Relaxed structures: P4/mmm MnAl(001) on Fm-3m CaS(100)

10 cells of MnAl(001) on 5 of CaS(100), with [3-10] along [01-3]; the film is strained by +1.8% and +1.8% in the plane and −2.0% along its normal. The learned potential PET-MAD placed the film on the substrate, for up to three pairs of terminations. DFT then relaxed up to 6 Å on each side of the interface, with the rest of the substrate held and the rest of the film rigid, and the same atoms of each slab alone.

The interface (40 Al, 35 Ca, 40 Mn and 35 S atoms), relaxed in r2SCAN+rVV10:
150
Lattice="4.0193 8.0386 0 -8.0386 4.0193 0 0 0 44.8" pbc="T T F"
S -2.006 2.008 6.586
S -6.026 6.027 6.586
S -2.006 6.027 6.586
S 2.013 6.027 6.586
S -2.006 10.046 6.586
Ca -4.016 4.017 6.667
Ca 0.003 4.017 6.667
Ca -4.016 8.036 6.667
Ca 0.003 8.036 6.667
Ca -4.016 12.055 6.667
Ca -2.007 2.009 9.426
Ca -6.027 6.028 9.426
Ca -2.007 6.028 9.426
Ca 2.012 6.028 9.426
Ca -2.007 10.047 9.426
S 0 -0.001 9.461
S -4.019 4.019 9.461
S 0 4.019 9.461
S -4.019 8.038 9.461
S 0 8.038 9.461
Ca 0 0 12.284
S -2.01 2.01 12.284
Ca -4.019 4.019 12.284
Ca 0 4.019 12.284
S -6.029 6.029 12.284
S -2.01 6.029 12.284
S 2.01 6.029 12.284
Ca -4.019 8.039 12.284
Ca 0 8.039 12.284
S -2.01 10.048 12.284
S 0 0 15.126
Ca -2.01 2.01 15.126
S -4.019 4.019 15.126
S 0 4.019 15.126
Ca -6.029 6.029 15.126
Ca -2.01 6.029 15.126
Ca 2.01 6.029 15.126
S -4.019 8.039 15.126
S 0 8.039 15.126
Ca -2.01 10.048 15.126
Ca 0 0 17.968
S -2.01 2.01 17.968
Ca -4.019 4.019 17.968
Ca 0 4.019 17.968
S -6.029 6.029 17.968
S -2.01 6.029 17.968
S 2.01 6.029 17.968
Ca -4.019 8.039 17.968
Ca 0 8.039 17.968
S -2.01 10.048 17.968
S 0 0.006 20.779
Ca -2.001 2.017 20.811
S -4.02 4.013 20.803
S 0.008 4.023 20.805
Ca -6.029 6.026 20.813
Ca -2.012 6.037 20.833
Ca 2.006 6.042 20.8
S -4.034 8.044 20.792
S 0.001 8.055 20.795
Ca -2.017 10.052 20.803
Ca -8.036 4.018 23.561
Ca -4.024 4.016 23.601
Ca 0.009 4.037 23.607
Ca -4.041 8.059 23.582
Ca -0.001 8.062 23.589
S -1.982 1.999 23.708
S -6.044 6.011 23.704
S -2.018 6.056 23.669
S 2.022 6.067 23.667
S -2.037 10.062 23.668
Mn 2.361 6.659 26.134
Mn -2.713 10.278 26.133
Mn -1.242 1.602 26.161
Mn -6.319 5.192 26.157
Mn -6.024 7.929 26.361
Mn 0.024 9.961 26.366
Mn -0.791 4.349 26.542
Mn -3.552 4.72 26.537
Mn -0.415 7.096 26.477
Mn -3.173 7.474 26.467
Al -3.996 11.95 27.871
Al 1.276 8.329 28.029
Al -4.387 9.184 28.017
Al 0.429 2.655 28.059
Al -2.38 3.07 28.143
Al -5.255 3.514 28.051
Al 0.87 5.533 28.126
Al -4.83 6.324 28.125
Al -1.592 8.767 28.103
Al -1.985 5.932 28.227
Mn -1.163 1.468 29.811
Mn -0.76 4.292 29.84
Mn -3.619 4.702 29.84
Mn -6.436 5.099 29.813
Mn 2.467 6.745 29.802
Mn -0.35 7.154 29.837
Mn -3.209 7.563 29.839
Mn -5.994 7.937 29.821
Mn 0.02 9.936 29.82
Mn -2.809 10.368 29.803
Al 0.427 2.709 31.55
Al -2.386 3.111 31.55
Al -5.2 3.513 31.55
Al 0.829 5.522 31.55
Al -1.985 5.924 31.55
Al -4.798 6.326 31.55
Al 1.231 8.336 31.55
Al -1.583 8.738 31.55
Al -4.396 9.139 31.55
Al -3.994 11.953 31.55
Mn -1.181 1.503 33.275
Mn -0.779 4.316 33.275
Mn -3.592 4.718 33.275
Mn -6.406 5.12 33.275
Mn 2.437 6.728 33.275
Mn -0.377 7.13 33.275
Mn -3.19 7.532 33.275
Mn -6.004 7.934 33.275
Mn 0.025 9.943 33.275
Mn -2.788 10.345 33.275
Al 0.427 2.709 34.999
Al -2.386 3.111 34.999
Al -5.2 3.513 34.999
Al 0.829 5.522 34.999
Al -1.985 5.924 34.999
Al -4.798 6.326 34.999
Al 1.231 8.336 34.999
Al -1.583 8.738 34.999
Al -4.396 9.139 34.999
Al -3.994 11.953 34.999
Mn -1.181 1.503 36.723
Mn -0.779 4.316 36.723
Mn -3.592 4.718 36.723
Mn -6.406 5.12 36.723
Mn 2.437 6.728 36.723
Mn -0.377 7.13 36.723
Mn -3.19 7.532 36.723
Mn -6.004 7.934 36.723
Mn 0.025 9.943 36.723
Mn -2.788 10.345 36.723
Al 0.427 2.709 38.448
Al -2.386 3.111 38.448
Al -5.2 3.513 38.448
Al 0.829 5.522 38.448
Al -1.985 5.924 38.448
Al -4.798 6.326 38.448
Al 1.231 8.336 38.448
Al -1.583 8.738 38.448
Al -4.396 9.139 38.448
Al -3.994 11.953 38.448

The strained slab of P4/mmm MnAl(001) alone (40 Al and 40 Mn atoms), relaxed in r2SCAN+rVV10:
80
Lattice="4.0193 8.0386 0 -8.0386 4.0193 0 0 0 25.6" pbc="T T F"
Mn -1.178 1.474 6.764
Mn -0.777 4.287 6.764
Mn -3.59 4.689 6.764
Mn -6.404 5.091 6.764
Mn 2.439 6.699 6.764
Mn -0.375 7.101 6.764
Mn -3.188 7.503 6.764
Mn -6.002 7.905 6.764
Mn 0.027 9.914 6.764
Mn -2.786 10.316 6.764
Al 0.429 2.68 8.502
Al -2.384 3.081 8.502
Al -5.198 3.483 8.502
Al 0.831 5.493 8.502
Al -1.982 5.895 8.502
Al -4.796 6.297 8.502
Al 1.233 8.306 8.502
Al -1.58 8.709 8.502
Al -4.394 9.11 8.502
Al -3.992 11.924 8.502
Mn -1.178 1.474 10.223
Mn -0.777 4.287 10.223
Mn -3.59 4.689 10.223
Mn -6.404 5.091 10.223
Mn 2.439 6.699 10.223
Mn -0.375 7.101 10.223
Mn -3.188 7.503 10.223
Mn -6.002 7.905 10.223
Mn 0.027 9.914 10.223
Mn -2.786 10.316 10.223
Al 0.429 2.68 11.938
Al -2.384 3.081 11.938
Al -5.198 3.483 11.938
Al 0.831 5.493 11.938
Al -1.982 5.895 11.938
Al -4.796 6.297 11.938
Al 1.233 8.306 11.938
Al -1.58 8.709 11.938
Al -4.394 9.11 11.938
Al -3.992 11.924 11.938
Mn -1.178 1.474 13.662
Mn -0.777 4.287 13.662
Mn -3.59 4.689 13.662
Mn -6.404 5.091 13.662
Mn 2.439 6.699 13.662
Mn -0.375 7.101 13.662
Mn -3.188 7.503 13.662
Mn -6.002 7.905 13.662
Mn 0.027 9.914 13.662
Mn -2.786 10.316 13.662
Al 0.429 2.68 15.386
Al -2.384 3.081 15.386
Al -5.198 3.483 15.386
Al 0.831 5.493 15.386
Al -1.982 5.895 15.386
Al -4.796 6.297 15.386
Al 1.233 8.306 15.386
Al -1.58 8.709 15.386
Al -4.394 9.11 15.386
Al -3.992 11.924 15.386
Mn -1.178 1.474 17.111
Mn -0.777 4.287 17.111
Mn -3.59 4.689 17.111
Mn -6.404 5.091 17.111
Mn 2.439 6.699 17.111
Mn -0.375 7.101 17.111
Mn -3.188 7.503 17.111
Mn -6.002 7.905 17.111
Mn 0.027 9.914 17.111
Mn -2.786 10.316 17.111
Al 0.429 2.68 18.835
Al -2.384 3.081 18.835
Al -5.198 3.483 18.835
Al 0.831 5.493 18.835
Al -1.982 5.895 18.835
Al -4.796 6.297 18.835
Al 1.233 8.306 18.835
Al -1.58 8.709 18.835
Al -4.394 9.11 18.835
Al -3.992 11.924 18.835

The interface (40 Al, 35 Ca, 40 Mn and 35 S atoms), relaxed in r2SCAN+rVV10:
150
Lattice="4.0193 8.0386 0 -8.0386 4.0193 0 0 0 46.08" pbc="T T F"
S -2.006 2.008 7.05
S -6.026 6.027 7.05
S -2.006 6.027 7.05
S 2.013 6.027 7.05
S -2.006 10.046 7.05
Ca -4.016 4.017 7.131
Ca 0.003 4.017 7.131
Ca -4.016 8.036 7.131
Ca 0.003 8.036 7.131
Ca -4.016 12.055 7.131
S 0 -0.001 9.924
Ca -2.007 2.009 9.889
S -4.019 4.019 9.924
S 0 4.019 9.924
Ca -6.027 6.028 9.889
Ca -2.007 6.028 9.889
Ca 2.012 6.028 9.889
S -4.019 8.038 9.924
S 0 8.038 9.924
Ca -2.007 10.047 9.889
Ca 0 0 12.747
S -2.01 2.01 12.747
Ca -4.019 4.019 12.747
Ca 0 4.019 12.747
S -6.029 6.029 12.747
S -2.01 6.029 12.747
S 2.01 6.029 12.747
Ca -4.019 8.039 12.747
Ca 0 8.039 12.747
S -2.01 10.048 12.747
S 0 0 15.589
Ca -2.01 2.01 15.589
S -4.019 4.019 15.589
S 0 4.019 15.589
Ca -6.029 6.029 15.589
Ca -2.01 6.029 15.589
Ca 2.01 6.029 15.589
S -4.019 8.039 15.589
S 0 8.039 15.589
Ca -2.01 10.048 15.589
Ca 0 0 18.431
S -2.01 2.01 18.431
Ca -4.019 4.019 18.431
Ca 0 4.019 18.431
S -6.029 6.029 18.431
S -2.01 6.029 18.431
S 2.01 6.029 18.431
Ca -4.019 8.039 18.431
Ca 0 8.039 18.431
S -2.01 10.048 18.431
S -8.036 4.019 21.248
Ca -2.008 6.029 21.236
Ca -1.992 2.014 21.278
S -4.026 3.989 21.271
S 0.032 4.011 21.271
Ca -6.022 6.013 21.277
Ca 2.007 6.045 21.277
S -4.047 8.047 21.271
S 0.01 8.068 21.271
Ca -2.024 10.043 21.277
S -2.007 6.029 23.924
Ca -8.035 4.02 24.034
Ca -3.965 4.015 24.091
Ca 0.006 4.068 24.092
Ca -4.02 7.989 24.092
Ca -0.044 8.041 24.092
S -1.931 1.976 24.192
S -6.057 5.953 24.193
S 2.048 6.103 24.192
S -2.081 10.081 24.193
Al -1.276 1.715 26.71
Al -6.303 5.312 26.703
Al 2.317 6.741 26.706
Al -2.705 10.334 26.699
Al -4 2.005 27.036
Al -6.01 8.036 27.036
Al -0.783 4.478 27.08
Al -3.537 4.816 27.076
Al -0.445 7.232 27.079
Al -3.199 7.57 27.076
Mn -8.019 4.014 28.246
Mn 0.41 2.718 28.496
Mn -5.3 3.625 28.492
Mn 1.315 8.424 28.496
Mn -4.389 9.333 28.493
Mn -2.356 3.156 28.597
Mn 0.878 5.661 28.597
Mn -4.86 6.388 28.595
Mn -1.628 8.895 28.595
Mn -1.993 6.025 28.682
Al -1.16 1.568 30.274
Al -4.001 2.006 30.257
Al -0.754 4.393 30.265
Al -3.623 4.788 30.265
Al -6.447 5.194 30.275
Al 2.466 6.855 30.275
Al -0.36 7.262 30.265
Al -3.228 7.657 30.265
Al -6.01 8.035 30.257
Al -2.821 10.481 30.275
Mn 0.421 2.809 32.007
Mn -2.393 3.211 32.007
Mn -5.206 3.613 32.007
Mn -8.02 4.015 32.007
Mn 0.823 5.623 32.007
Mn -1.991 6.025 32.007
Mn -4.804 6.427 32.007
Mn 1.225 8.436 32.007
Mn -1.589 8.838 32.007
Mn -4.402 9.24 32.007
Al -1.187 1.604 33.732
Al -4 2.005 33.732
Al -0.785 4.417 33.732
Al -3.599 4.819 33.732
Al -6.412 5.221 33.732
Al 2.43 6.829 33.732
Al -0.383 7.231 33.732
Al -3.197 7.632 33.732
Al -6.01 8.034 33.732
Al -2.795 10.446 33.732
Mn 0.421 2.809 35.456
Mn -2.393 3.211 35.456
Mn -5.206 3.613 35.456
Mn -8.02 4.015 35.456
Mn 0.823 5.623 35.456
Mn -1.991 6.025 35.456
Mn -4.804 6.427 35.456
Mn 1.225 8.436 35.456
Mn -1.589 8.838 35.456
Mn -4.402 9.24 35.456
Al -1.187 1.604 37.18
Al -4 2.005 37.18
Al -0.785 4.417 37.18
Al -3.599 4.819 37.18
Al -6.412 5.221 37.18
Al 2.43 6.829 37.18
Al -0.383 7.231 37.18
Al -3.197 7.632 37.18
Al -6.01 8.034 37.18
Al -2.795 10.446 37.18
Mn 0.421 2.809 38.905
Mn -2.393 3.211 38.905
Mn -5.206 3.613 38.905
Mn -8.02 4.015 38.905
Mn 0.823 5.623 38.905
Mn -1.991 6.025 38.905
Mn -4.804 6.427 38.905
Mn 1.225 8.436 38.905
Mn -1.589 8.838 38.905
Mn -4.402 9.24 38.905

The strained slab of P4/mmm MnAl(001) alone (40 Al and 40 Mn atoms), relaxed in r2SCAN+rVV10:
80
Lattice="4.0193 8.0386 0 -8.0386 4.0193 0 0 0 25.6" pbc="T T F"
Al -1.177 1.595 6.815
Al -3.991 1.996 6.815
Al -0.775 4.408 6.815
Al -3.589 4.81 6.815
Al -6.402 5.212 6.815
Al 2.44 6.82 6.815
Al -0.373 7.222 6.815
Al -3.187 7.623 6.815
Al -6 8.025 6.815
Al -2.785 10.437 6.815
Mn 0.43 2.8 8.475
Mn -2.383 3.202 8.475
Mn -5.197 3.604 8.475
Mn -8.01 4.006 8.475
Mn 0.832 5.614 8.475
Mn -1.981 6.016 8.475
Mn -4.795 6.418 8.475
Mn 1.234 8.427 8.475
Mn -1.579 8.829 8.475
Mn -4.393 9.231 8.475
Al -1.177 1.595 10.202
Al -3.991 1.996 10.202
Al -0.775 4.408 10.202
Al -3.589 4.81 10.202
Al -6.402 5.212 10.202
Al 2.44 6.82 10.202
Al -0.373 7.222 10.202
Al -3.187 7.623 10.202
Al -6 8.025 10.202
Al -2.785 10.437 10.202
Mn 0.43 2.8 11.938
Mn -2.383 3.202 11.938
Mn -5.197 3.604 11.938
Mn -8.01 4.006 11.938
Mn 0.832 5.614 11.938
Mn -1.981 6.016 11.938
Mn -4.795 6.418 11.938
Mn 1.234 8.427 11.938
Mn -1.579 8.829 11.938
Mn -4.393 9.231 11.938
Al -1.177 1.595 13.662
Al -3.991 1.996 13.662
Al -0.775 4.408 13.662
Al -3.589 4.81 13.662
Al -6.402 5.212 13.662
Al 2.44 6.82 13.662
Al -0.373 7.222 13.662
Al -3.187 7.623 13.662
Al -6 8.025 13.662
Al -2.785 10.437 13.662
Mn 0.43 2.8 15.386
Mn -2.383 3.202 15.386
Mn -5.197 3.604 15.386
Mn -8.01 4.006 15.386
Mn 0.832 5.614 15.386
Mn -1.981 6.016 15.386
Mn -4.795 6.418 15.386
Mn 1.234 8.427 15.386
Mn -1.579 8.829 15.386
Mn -4.393 9.231 15.386
Al -1.177 1.595 17.111
Al -3.991 1.996 17.111
Al -0.775 4.408 17.111
Al -3.589 4.81 17.111
Al -6.402 5.212 17.111
Al 2.44 6.82 17.111
Al -0.373 7.222 17.111
Al -3.187 7.623 17.111
Al -6 8.025 17.111
Al -2.785 10.437 17.111
Mn 0.43 2.8 18.835
Mn -2.383 3.202 18.835
Mn -5.197 3.604 18.835
Mn -8.01 4.006 18.835
Mn 0.832 5.614 18.835
Mn -1.981 6.016 18.835
Mn -4.795 6.418 18.835
Mn 1.234 8.427 18.835
Mn -1.579 8.829 18.835
Mn -4.393 9.231 18.835
